Relaxed structures from a DFT study of B on Al's site at the prismatic stacking fault on (11-20) in AlN (P63mc)

They can include metastable forms and reference structures, such as a clean host or a free molecule. Learned potentials proposed many of the starting structures, and made any amorphous part.

A guest at one site (Al119BN120), relaxed in r2SCAN:
240
Lattice="9.9579 0 0 0 10.7633 0 -2.4895 0 23.4933" pbc="T T T"
B -0.022 0.901 0.718
N 3.13 0.898 0.718
Al 5.008 0.898 0.718
N 8.276 0.899 0.718
N 0.604 4.5 0.718
Al 2.501 4.485 0.718
N 5.573 4.486 0.718
Al 7.473 4.49 0.718
Al 0.006 6.292 0.718
N 3.089 6.278 0.718
Al 4.987 6.281 0.718
N 8.064 6.283 0.718
Al 2.462 9.918 0.718
N 5.627 9.885 0.718
Al 7.54 9.891 0.718
N 0.532 10.076 0.718
N 0.532 1.695 2.089
Al 2.462 1.772 2.226
Al 7.539 1.786 2.25
Al 0.005 3.551 2.224
N 3.08 8.986 2.25
N 5.626 1.788 2.255
N 3.08 3.565 2.263
Al 4.992 3.572 2.264
N 8.072 3.59 2.262
N 0.597 7.217 2.252
Al 2.498 7.19 2.261
N 5.575 7.185 2.268
Al 7.478 7.185 2.268
Al 0.006 9.028 2.253
Al 4.993 8.982 2.257
N 8.072 8.976 2.273
Al 0.005 0.881 3.76
N 3.08 0.906 3.795
Al 4.993 0.902 3.804
N 8.072 0.893 3.817
N 0.596 4.463 3.786
Al 2.498 4.479 3.809
N 5.575 4.483 3.814
Al 7.478 4.485 3.813
Al 0.012 6.278 3.798
N 3.082 6.279 3.811
Al 4.985 6.278 3.815
N 8.069 6.279 3.815
N 0.605 9.866 3.821
Al 2.501 9.871 3.815
N 5.572 9.868 3.819
Al 7.473 9.868 3.822
N 0.597 1.788 5.326
Al 2.498 1.797 5.355
N 5.575 1.791 5.366
Al 7.478 1.796 5.365
Al 0.007 3.583 5.354
N 3.087 3.592 5.369
Al 4.988 3.586 5.37
N 8.065 3.591 5.369
N 0.597 7.165 5.364
Al 2.497 7.175 5.368
N 5.576 7.171 5.372
Al 7.478 7.175 5.37
Al 0.008 8.963 5.366
N 3.087 8.971 5.369
Al 4.987 8.966 5.371
N 8.065 8.97 5.373
Al 0.009 0.887 6.899
N 3.083 0.906 6.915
Al 4.984 0.887 6.918
N 8.067 0.906 6.92
N 0.596 4.471 6.915
Al 2.496 4.493 6.92
N 5.576 4.475 6.926
Al 7.475 4.493 6.922
Al 0.006 6.266 6.918
N 3.086 6.286 6.924
Al 4.986 6.268 6.923
N 8.065 6.285 6.926
N 0.597 9.856 6.92
Al 2.495 9.875 6.92
N 5.576 9.858 6.926
Al 7.476 9.876 6.923
N 0.604 1.782 8.462
Al 2.497 1.814 8.477
N 5.583 1.783 8.474
Al 7.478 1.814 8.48
Al 0.008 3.565 8.477
N 3.094 3.596 8.475
Al 4.987 3.565 8.483
N 8.073 3.596 8.476
N 0.604 7.164 8.474
Al 2.497 7.196 8.482
N 5.584 7.165 8.478
Al 7.477 7.196 8.484
Al 0.008 8.948 8.48
Al 4.987 8.948 8.484
N 3.094 8.979 8.475
N 8.073 8.979 8.478
Al 0.016 0.894 9.998
Al 4.994 0.894 10.004
N 3.095 0.961 10.003
N 8.076 0.961 10.006
N 0.607 4.419 10.003
N 5.586 4.42 10.007
Al 2.504 4.486 10.004
Al 7.483 4.486 10.006
Al 0.015 6.274 10.003
N 3.096 6.341 10.006
Al 4.994 6.274 10.006
N 8.076 6.34 10.007
N 0.607 9.803 10.004
N 5.586 9.803 10.007
Al 2.504 9.869 10.004
Al 7.483 9.87 10.006
Al 2.504 0.895 11.811
Al 7.484 0.895 11.814
N 0.606 0.962 11.808
N 5.586 0.961 11.811
N 3.096 4.42 11.811
N 8.076 4.419 11.813
Al 0.015 4.486 11.811
Al 4.994 4.486 11.813
N 0.607 6.34 11.81
Al 2.504 6.274 11.812
N 5.586 6.341 11.812
Al 7.483 6.274 11.813
N 3.096 9.804 11.81
N 8.076 9.804 11.812
Al 0.015 9.871 11.811
Al 4.994 9.87 11.812
Al 0.008 1.814 13.335
N 3.094 1.783 13.341
Al 4.988 1.814 13.336
N 8.073 1.783 13.346
N 0.604 3.597 13.341
Al 2.498 3.566 13.335
N 5.584 3.597 13.342
Al 7.477 3.566 13.338
Al 0.008 7.196 13.334
N 3.094 7.166 13.34
Al 4.987 7.196 13.335
N 8.073 7.165 13.342
Al 2.498 8.949 13.334
Al 7.477 8.948 13.336
N 0.604 8.98 13.34
N 5.583 8.979 13.341
N 0.596 0.906 14.896
Al 2.496 0.887 14.898
N 5.576 0.905 14.896
Al 7.476 0.887 14.904
Al 0.007 4.493 14.897
N 3.086 4.475 14.893
Al 4.986 4.493 14.897
N 8.065 4.474 14.898
N 0.596 6.287 14.893
Al 2.496 6.269 14.896
N 5.576 6.287 14.893
Al 7.475 6.268 14.898
Al 0.006 9.875 14.897
N 3.086 9.857 14.893
Al 4.986 9.876 14.896
N 8.065 9.857 14.896
N 0.596 3.591 16.45
Al 2.498 3.585 16.45
N 5.576 3.59 16.449
N 3.086 7.172 16.447
Al 4.988 7.177 16.449
N 0.597 8.973 16.449
Al 2.498 8.967 16.449
N 5.576 8.973 16.448
Al 0.008 1.795 16.455
N 3.086 1.789 16.451
Al 4.988 1.795 16.453
N 8.065 1.788 16.463
Al 7.477 3.584 16.456
Al 0.008 7.177 16.45
N 8.065 7.171 16.452
Al 7.477 8.967 16.453
N 0.594 0.899 18.014
Al 2.496 0.896 18.009
N 5.578 0.899 18.01
Al 7.479 0.896 18.029
N -1.893 4.478 18.015
Al 0.008 4.484 18.008
N 3.087 4.482 18.005
Al 4.987 4.484 18.006
N 0.597 6.279 18.005
Al 2.498 6.277 18.004
N 5.576 6.279 18.004
Al 7.476 6.274 18.009
N -1.893 9.863 18.01
Al 0.007 9.867 18.007
N 3.086 9.865 18.004
Al 4.988 9.867 18.005
N -1.893 1.791 19.605
Al 0.009 1.795 19.574
N 3.085 1.793 19.564
Al 4.988 1.794 19.565
N 0.597 3.59 19.562
Al 2.498 3.588 19.56
N 5.576 3.588 19.562
Al 7.475 3.585 19.576
N -1.893 7.167 19.567
Al 0.007 7.174 19.561
N 3.086 7.173 19.559
Al 4.988 7.173 19.56
N 0.598 8.969 19.561
Al 2.498 8.968 19.558
N 5.576 8.968 19.558
Al 7.477 8.965 19.564
N 0.591 0.905 21.134
Al 2.503 0.903 21.126
N 5.582 0.892 21.112
N -1.893 4.464 21.144
Al 0.008 4.478 21.121
N 3.085 4.484 21.116
Al 4.989 4.484 21.117
N 0.592 6.278 21.119
Al 2.495 6.279 21.114
N 5.579 6.278 21.115
Al 7.48 6.279 21.132
N -1.884 9.867 21.109
Al 0.012 9.87 21.114
N 3.083 9.869 21.11
Al 4.983 9.867 21.108
Al 7.474 0.882 21.169
Al -0.027 1.772 22.703
N 3.137 1.788 22.674
Al 5.05 1.785 22.68
N 0.59 3.564 22.667
Al 2.503 3.573 22.665
N 5.582 3.59 22.668
Al 7.474 3.551 22.706
N -1.892 7.218 22.678
Al 0.008 7.189 22.669
N 3.086 7.185 22.662
Al 4.988 7.185 22.662
N 0.591 8.986 22.68
Al 2.503 8.983 22.673
N 5.582 8.975 22.657
Al 7.474 9.028 22.676
N -1.958 1.695 22.841

A guest at one site (Al119BN120), relaxed in r2SCAN:
240
Lattice="9.9579 0 0 0 10.7633 0 -2.4895 0 23.4933" pbc="T T T"
N 5.511 4.386 0.536
Al 0.014 0.91 0.704
N 3.093 0.903 0.72
N 8.06 0.913 0.697
Al 4.985 0.956 0.7
N 0.648 4.479 0.702
Al 2.561 4.476 0.697
Al 7.442 4.463 0.673
Al 4.985 6.242 0.671
Al 0.014 6.263 0.711
N 3.093 6.281 0.709
N 8.059 6.255 0.71
N 0.597 9.876 0.714
Al 2.499 9.876 0.715
N 5.577 9.908 0.699
Al 7.477 9.88 0.708
Al 4.985 3.573 2.207
N 8.06 3.596 2.243
N 5.576 7.154 2.233
Al 4.991 8.97 2.245
N 0.594 1.796 2.266
Al 2.494 1.795 2.268
N 5.585 1.794 2.268
Al 7.481 1.798 2.262
Al 0.014 3.593 2.25
N 3.093 3.583 2.265
N 0.596 7.174 2.261
Al 2.5 7.175 2.26
Al 7.477 7.169 2.256
Al 0.006 8.97 2.262
N 3.09 8.969 2.262
N 8.061 8.969 2.258
Al 0.009 0.895 3.818
N 3.087 0.896 3.819
Al 4.988 0.892 3.812
N 8.067 0.897 3.815
N 0.596 4.483 3.812
Al 2.499 4.485 3.812
N 5.576 4.481 3.772
Al 7.477 4.487 3.802
Al 0.009 6.278 3.817
N 3.087 6.28 3.815
Al 4.986 6.275 3.801
N 8.066 6.281 3.814
N 0.597 9.863 3.817
Al 2.499 9.865 3.817
N 5.576 9.858 3.809
Al 7.476 9.865 3.815
Al 4.99 3.586 5.348
N 0.598 1.791 5.374
Al 2.499 1.796 5.372
N 5.576 1.789 5.368
Al 7.477 1.795 5.369
Al 0.008 3.586 5.367
N 3.089 3.592 5.368
N 8.063 3.592 5.363
N 0.598 7.171 5.373
Al 2.499 7.176 5.371
N 5.576 7.167 5.363
Al 7.477 7.176 5.369
Al 0.009 8.966 5.373
N 3.087 8.971 5.374
Al 4.988 8.964 5.367
N 8.065 8.972 5.372
Al 0.007 0.887 6.925
N 3.087 0.905 6.928
Al 4.986 0.888 6.922
N 8.065 0.906 6.926
N 0.597 4.475 6.925
Al 2.498 4.493 6.922
N 5.576 4.474 6.912
Al 7.475 4.493 6.918
Al 0.007 6.268 6.924
N 3.087 6.286 6.927
Al 4.986 6.267 6.918
N 8.065 6.286 6.925
N 0.597 9.857 6.928
Al 2.497 9.875 6.925
N 5.576 9.856 6.924
Al 7.475 9.875 6.924
N 0.605 1.784 8.48
Al 2.498 1.815 8.486
N 5.584 1.784 8.477
Al 7.477 1.815 8.484
Al 0.009 3.566 8.484
N 3.095 3.598 8.478
Al 4.988 3.567 8.478
N 8.072 3.598 8.476
N 0.605 7.165 8.48
Al 2.498 7.195 8.486
N 5.583 7.164 8.476
Al 7.477 7.195 8.484
Al 0.009 8.947 8.486
Al 4.988 8.947 8.484
N 3.094 8.978 8.48
N 8.073 8.978 8.479
Al 0.015 0.894 10.008
Al 4.994 0.894 10.007
N 3.097 0.96 10.01
N 8.076 0.96 10.008
N 0.608 4.42 10.009
N 5.586 4.42 10.005
Al 2.505 4.486 10.009
Al 7.483 4.487 10.006
Al 0.015 6.274 10.008
N 3.097 6.341 10.01
Al 4.994 6.275 10.006
N 8.076 6.341 10.008
N 0.608 9.803 10.01
N 5.586 9.803 10.008
Al 2.505 9.869 10.009
Al 7.483 9.869 10.008
Al 2.505 0.894 11.817
Al 7.484 0.894 11.815
N 0.608 0.96 11.814
N 5.586 0.961 11.814
N 3.097 4.421 11.819
N 8.076 4.42 11.814
Al 0.016 4.487 11.816
Al 4.994 4.487 11.815
N 0.608 6.341 11.815
Al 2.505 6.275 11.817
N 5.586 6.341 11.813
Al 7.484 6.275 11.814
N 3.097 9.803 11.816
N 8.076 9.803 11.814
Al 0.015 9.869 11.815
Al 4.994 9.869 11.815
Al 0.009 1.815 13.338
N 3.095 1.784 13.346
Al 4.987 1.815 13.338
N 8.073 1.784 13.343
N 0.605 3.598 13.346
Al 2.499 3.567 13.345
N 5.583 3.598 13.347
Al 7.477 3.567 13.339
Al 0.009 7.196 13.338
N 3.094 7.164 13.348
Al 4.988 7.195 13.338
N 8.073 7.165 13.343
Al 2.498 8.948 13.34
Al 7.477 8.948 13.337
N 0.605 8.978 13.344
N 5.584 8.979 13.344
N 0.597 0.905 14.896
Al 2.497 0.888 14.902
N 5.576 0.906 14.897
Al 7.476 0.888 14.898
Al 0.008 4.493 14.902
N 3.086 4.474 14.911
Al 4.986 4.494 14.905
N 8.065 4.475 14.899
N 0.597 6.286 14.897
Al 2.496 6.268 14.905
N 5.576 6.287 14.897
Al 7.475 6.268 14.899
Al 0.007 9.875 14.899
N 3.086 9.856 14.9
Al 4.986 9.875 14.899
N 8.066 9.858 14.895
N 8.066 1.791 16.45
N 0.598 8.971 16.45
Al 0.01 1.796 16.451
N 3.087 1.789 16.456
Al 4.987 1.796 16.454
N 0.599 3.592 16.456
Al 2.5 3.586 16.476
N 5.573 3.592 16.46
Al 7.476 3.586 16.456
Al 0.009 7.177 16.453
N 3.086 7.167 16.461
Al 4.988 7.176 16.454
N 8.066 7.172 16.45
Al 2.498 8.964 16.456
N 5.576 8.972 16.451
Al 7.477 8.966 16.451
N 0.597 0.896 18.005
Al 2.498 0.892 18.011
N 5.577 0.897 18.009
Al 7.477 0.895 18.005
N -1.893 4.483 18.012
Al 0.01 4.485 18.012
Al 4.988 4.487 18.021
N 0.597 6.28 18.009
Al 2.497 6.276 18.023
N 5.577 6.281 18.009
Al 7.477 6.278 18.007
N -1.892 9.863 18.006
Al 0.01 9.865 18.006
N 3.087 9.858 18.014
Al 4.987 9.865 18.008
N 3.087 4.481 18.052
N -1.896 1.796 19.557
Al 0.005 1.795 19.555
N 3.095 1.794 19.555
Al 4.991 1.798 19.561
N 0.604 3.583 19.559
Al 2.495 3.573 19.617
N 5.57 3.597 19.581
Al 7.483 3.593 19.573
N -1.893 7.174 19.562
Al 0.01 7.175 19.564
N 3.086 7.154 19.59
Al 4.988 7.169 19.568
N 0.601 8.969 19.562
Al 2.502 8.97 19.579
N 5.572 8.969 19.565
Al 7.475 8.97 19.561
N 0.604 0.903 21.104
N 5.57 0.913 21.127
Al 7.483 0.91 21.12
Al 2.496 0.956 21.123
N -1.842 4.479 21.121
Al 0.071 4.476 21.127
N 0.604 6.281 21.114
N 5.57 6.255 21.113
Al 7.482 6.263 21.112
N -1.893 9.876 21.109
Al 0.01 9.876 21.109
N 3.087 9.908 21.125
Al 4.988 9.88 21.116
Al 4.952 4.463 21.15
Al 2.495 6.242 21.153
N 3.022 4.386 21.287
N -1.841 1.813 22.658
Al 0.072 1.819 22.658
Al 4.952 1.845 22.658
N 3.022 2.004 22.658
N 0.808 3.59 22.658
B 2.468 3.592 22.658
N 5.62 3.589 22.658
Al 7.498 3.589 22.658
N -1.895 7.177 22.658
Al 0.005 7.181 22.658
N 3.094 7.191 22.658
Al 4.991 7.176 22.658
N 0.596 8.974 22.658
Al 2.496 8.983 22.658
N 5.579 8.969 22.658
Al 7.477 8.972 22.658
